Relaxed surfaces of CsAuI4O12 (P-1)

Miller indices refer to the conventional cell with roughly a = 7.7 Å, b = 7.9 Å, c = 10.9 Å, alpha = 76.0°, beta = 72.5°, gamma = 85.4°. A slab's termination, or an adsorbate's site, needn't be the most stable one. Unless it was free, the lattice is the bulk crystal's, which may come from another functional.

A (100) slab (4 Au, 4 Cs, 16 I and 48 O atoms), relaxed in r2SCAN:
72
Lattice="7.9665 0 0 2.8134 10.6113 0 0 0 30.4501" pbc="T T F"
Cs 1.79 1.495 8.204
O 5.826 9.254 8.208
O 3.818 4.02 8.269
O 9.149 5.255 8.79
O 4.775 6.791 8.946
O 3.463 9.29 9.427
I 7.585 5.375 9.642
I 5.166 8.434 9.631
O 7.359 2.543 9.821
I 3.603 4.82 9.833
O 9.038 10.605 9.938
O 7.493 7.109 10.115
I 5.8 1.784 10.322
O 2.609 3.331 10.532
O 5.181 4.289 10.595
O 3.017 0.348 10.943
Au 10.129 9.253 10.928
O 8.155 4.932 11.403
O 3.223 7.715 11.641
O 5.885 1.825 12.107
Au 1.348 3.429 12.06
O 8.823 9.342 12.445
I 2.892 0.375 12.736
O 6.192 8.464 12.661
O 2.58 2.227 13.033
O 4.367 5.791 12.996
O 4.042 10.386 12.996
I 7.848 7.83 13.094
I 6.436 4.352 13.496
I 3.665 7.364 13.493
O 8.074 3.372 13.63
O 2.017 6.781 13.924
O 7.072 5.875 14.252
Cs 6.82 0.588 14.832
O 7.86 8.53 14.76
O 5.735 3.581 14.94
O 3.656 0.961 15.51
Cs 2.571 3.954 15.618
O 4.344 6.623 15.691
O 5.133 9.278 16.198
O 2.221 8.372 16.526
O 1.317 1.17 16.82
I 2.955 0.19 16.954
I 8.539 7.79 16.957
O 6.811 2.315 17.417
I 4.356 7.323 17.356
O 8.162 4.767 17.454
O 7.837 9.363 17.455
I 6.499 4.167 17.714
O 6.013 6.69 17.789
O 3.381 5.811 18.005
O 3.506 2.717 18.343
Au 8.043 1.113 18.39
O 8.981 7.438 18.809
O 4.049 10.221 19.047
O 6.374 4.194 19.507
Au 2.075 5.901 19.522
O 4.21 0.253 19.855
O 6.782 1.211 19.918
I 3.591 2.758 20.128
O 4.712 8.044 20.335
O 3.166 4.548 20.512
O 2.032 1.999 20.629
I 8.601 10.333 20.617
I 7.038 6.72 20.82
I 4.62 9.778 20.808
O 8.742 5.863 21.023
O 7.429 8.363 21.504
O 3.056 9.898 21.66
O 5.573 0.522 22.181
Cs 7.601 3.048 22.247
O 6.379 5.9 22.242

A (010) slab (4 Au, 4 Cs, 16 I and 48 O atoms), relaxed in r2SCAN:
72
Lattice="7.7548 0 0 -3.3661 10.4491 0 0 0 32.0004" pbc="T T F"
O 4.332 2.289 8.135
O 4.943 8.015 9.011
O 1.471 3.159 9.306
O 5.088 5.315 9.411
I 3.887 6.652 9.475
I -0.008 8.237 9.55
O 1.769 8.481 9.562
O 6.507 2.833 9.674
I 4.673 2.847 9.766
O -0.688 9.812 10.275
I 0.528 4.019 10.532
O 4.757 1.159 10.694
Cs 4.092 10.44 10.736
O -0.213 7.069 10.877
O 2.182 5.037 10.962
O 3.903 7.093 11.312
Au 3.315 0.451 11.832
O 0.633 2.892 11.94
O 5.314 3.697 12.28
Au 2.527 6.241 12.493
O -1.408 10.014 13.004
O 3.593 1.738 13.307
O 2.414 9.969 13.306
Cs -1.626 6.716 13.598
I 5.293 2.627 13.711
O 1.15 5.495 13.7
O 3.173 7.356 14.02
I 1.195 3.671 14.33
O -0.607 3.792 14.512
O 0.759 1.413 14.669
I 1.995 0.081 14.843
O 4.365 3.704 14.82
O 0.676 8.442 14.84
I 2.407 8.922 14.756
O -2.464 9.213 15.334
O 5.02 0.683 15.933
O 1.564 4.039 16.068
O 5.682 5.958 16.667
O 2.219 1.017 17.18
I 4.589 4.641 17.158
I 0.811 6.249 17.245
O 2.542 6.728 17.16
O 5.825 3.308 17.332
O 7.191 0.93 17.489
I 5.389 1.05 17.67
O 0.044 7.815 17.98
I 1.291 2.094 18.289
O 2.068 9.676 18.301
Cs 4.844 8.455 18.403
O 2.991 2.983 18.694
O 0.804 5.202 18.695
O 4.626 5.156 18.996
Au 0.691 8.929 19.507
O 1.27 1.025 19.721
O 5.951 1.83 20.061
Au 3.269 4.27 20.168
O -0.685 8.077 20.689
O 1.036 10.133 21.039
O 3.431 8.102 21.124
O 1.827 3.562 21.306
Cs -0.874 4.731 21.265
I 6.056 0.702 21.468
O 3.906 5.358 21.726
I 1.911 1.874 22.234
O 0.077 1.888 22.327
O 1.449 6.69 22.438
I 3.226 6.933 22.451
I -0.669 8.518 22.526
O -1.871 9.855 22.59
O 5.113 1.562 22.694
O -1.726 7.156 22.989
O 2.252 2.432 23.865

A (111) slab (4 Au, 4 Cs, 16 I and 48 O atoms), relaxed in r2SCAN:
72
Lattice="10.5949 0 0 4.7921 10.2704 0 0 0 30.1358" pbc="T T F"
O 10.159 5.564 8.127
I 10.725 4.362 9.291
O 13.156 7.71 9.348
I 12.255 9.254 9.839
O 4.889 6.473 10.244
Au 2.982 5.983 10.307
O 6.52 4.082 10.387
O 9.324 4.143 10.396
O 11.648 5.487 10.504
O 13.52 10.233 10.642
O 1.431 2.486 10.779
O 3.572 4.227 10.958
O 11.169 8.812 11.18
O 7.328 6.639 11.288
Cs 5.99 9.436 11.341
I 6.018 5.437 11.438
O 3.795 1.838 11.962
I 2.497 3.08 12.087
I 8.317 2.689 12.152
O 9.95 2.748 12.875
Cs 9.944 6.449 12.859
O 7.576 4.039 13.077
O 13.045 6.167 13.226
I 5.013 0.205 13.283
O 8.519 9.243 13.293
O 7.55 1.385 13.351
O 4.954 7.311 13.5
O 1.664 1.451 13.621
O 14.936 10.201 13.938
O 4.537 4.238 14.023
Au 12.979 9.873 14.064
O 11.057 9.353 14.191
I 3.618 6.641 14.492
O 4.559 1.17 14.746
I 10.904 1.443 14.818
O 7.746 6.81 15.038
O 13.375 8.239 15.098
I 5.425 3.335 15.317
O 11.771 3.609 15.39
I 6.909 8.408 15.644
O 10.065 5.696 15.945
O 1.198 0.541 16.113
Au 8.143 5.176 16.072
O 6.185 4.848 16.198
O 4.071 3.327 16.515
O 5.573 7.738 16.636
O 8.779 3.394 16.784
O 12.603 5.806 16.842
I 11.316 4.574 16.853
O 8.076 8.882 16.91
O 8.753 0.74 17.059
O 6.379 2.031 17.261
Cs 11.177 8.6 17.277
I 3.237 1.699 18.049
I 8.013 2.09 17.984
O 1.939 2.94 18.174
I 4.509 9.612 18.698
Cs 4.536 5.613 18.795
O 13.793 8.41 18.848
O 9.953 6.238 18.956
O 2.162 0.551 19.178
O 4.303 2.292 19.357
O 7.602 4.816 19.494
O 9.473 9.562 19.632
O 7.006 0.636 19.739
O 9.81 0.697 19.748
Au 7.544 9.066 19.829
O 5.637 8.576 19.892
I 8.866 5.795 20.297
I 5.605 0.417 20.845
O 7.965 7.339 20.788
O 10.963 9.485 22.008
